Relaxed structures: I41/amd Sn(110) on Fm-3m LaMg3(110)

6 cells of Sn(110) on 2 of LaMg3(110), with [001] along [1-1-2]; the film is strained by +4.5% and −4.3% in the plane and −0.2% along its normal. The learned potential PET-MAD placed the film on the substrate, for up to three pairs of terminations. DFT then relaxed up to 6 Å on each side of the interface, with the rest of the substrate held and the rest of the film rigid, and the same atoms of each slab alone.

The interface (La10Mg30Sn36), relaxed in r2SCAN+rVV10:
76
Lattice="5.2818 7.4696 0 -5.2818 7.4696 0 0 0 38.4" pbc="T T F"
Mg -2.648 5.513 7.588
Mg 2.633 5.513 7.588
Mg -2.649 9.422 7.591
Mg 2.632 9.422 7.591
La -0.009 7.466 7.744
La 5.273 7.466 7.744
Mg -0.006 3.732 7.926
Mg -0.005 11.202 7.926
La -2.643 3.737 10.274
La 2.639 3.737 10.274
Mg -2.643 7.466 10.288
Mg 2.639 7.466 10.288
Mg -0.001 1.846 10.361
Mg -0.001 5.622 10.362
Mg -0.001 9.316 10.361
Mg -0.001 13.092 10.362
La 0 0 12.936
Mg 0 3.735 12.936
Mg -2.641 5.602 12.936
Mg 2.641 5.602 12.936
La 0 7.47 12.936
Mg -2.641 9.337 12.936
Mg 2.641 9.337 12.936
Mg 0 11.204 12.936
Mg 0.014 1.779 15.618
La -2.627 3.734 15.555
Mg 0.01 5.679 15.617
Mg 0.014 9.263 15.616
La -2.629 11.203 15.569
Mg 0.01 13.16 15.619
Mg -2.629 7.474 15.668
Mg 2.651 7.467 15.667
Mg 0.018 3.715 17.99
Mg 0.024 11.229 17.99
Mg -2.532 5.344 18.377
Mg 2.708 5.329 18.387
Mg -2.663 9.622 18.402
Mg 2.576 9.604 18.389
La -5.257 7.471 18.461
La 0.021 7.473 18.459
Sn -0.783 2.394 20.65
Sn 0.667 4.972 20.643
Sn 2.606 7.412 20.556
Sn -2.55 7.527 20.555
Sn -0.595 9.963 20.647
Sn 0.846 12.548 20.646
Sn -2.601 11.212 22.528
Sn -2.619 3.728 22.57
Sn 4.401 6.25 22.718
Sn -4.324 8.71 22.719
Sn -0.883 6.24 22.801
Sn 0.94 8.677 22.806
Sn -0.569 2.851 24.886
Sn 1.23 5.293 24.871
Sn -2.9 7.131 24.895
Sn 2.981 7.823 24.901
Sn -1.149 9.66 24.875
Sn 0.651 12.102 24.881
Sn -2.586 3.771 26.947
Sn -0.826 6.261 26.947
Sn -5.227 7.506 26.947
Sn 0.935 8.751 26.947
Sn -3.467 9.995 26.947
Sn -1.706 12.485 26.947
Sn -1.272 1.889 29.08
Sn 0.489 4.379 29.08
Sn -3.913 5.624 29.08
Sn 2.249 6.869 29.08
Sn -2.152 8.114 29.08
Sn -0.392 10.604 29.08
Sn -1.706 5.018 31.019
Sn 0.055 7.508 31.019
Sn -4.347 8.752 31.019
Sn 1.815 9.997 31.019
Sn -2.586 11.242 31.019
Sn -0.826 13.732 31.019

The strained slab of I41/amd Sn(110) alone (Sn36), relaxed in r2SCAN+rVV10:
36
Lattice="5.2818 7.4696 0 -5.2818 7.4696 0 0 0 24" pbc="T T F"
Sn -1.204 2.16 6.711
Sn -3.847 5.884 6.703
Sn 2.33 7.123 6.713
Sn -0.312 10.846 6.711
Sn 0.582 4.643 6.787
Sn -2.063 8.369 6.779
Sn 1.638 9.693 8.729
Sn -0.992 13.44 8.723
Sn -1.916 4.751 8.774
Sn -0.11 7.202 8.801
Sn -4.541 8.492 8.772
Sn -2.735 10.943 8.801
Sn -0.304 3.207 10.905
Sn 1.451 5.698 10.935
Sn -2.944 6.946 10.913
Sn 3.213 8.185 10.897
Sn -1.191 9.437 10.943
Sn 0.574 11.923 10.889
Sn -2.577 3.699 13.03
Sn -0.817 6.188 13.03
Sn -5.218 7.433 13.03
Sn 0.944 8.678 13.03
Sn -3.457 9.923 13.03
Sn -1.697 12.413 13.03
Sn -1.263 1.817 15.163
Sn 0.498 4.307 15.163
Sn -3.904 5.552 15.163
Sn 2.258 6.796 15.163
Sn -2.143 8.041 15.163
Sn -0.383 10.531 15.163
Sn -1.697 4.945 17.102
Sn 0.064 7.435 17.102
Sn -4.338 8.68 17.102
Sn 1.825 9.925 17.102
Sn -2.577 11.17 17.102
Sn -0.816 13.66 17.102
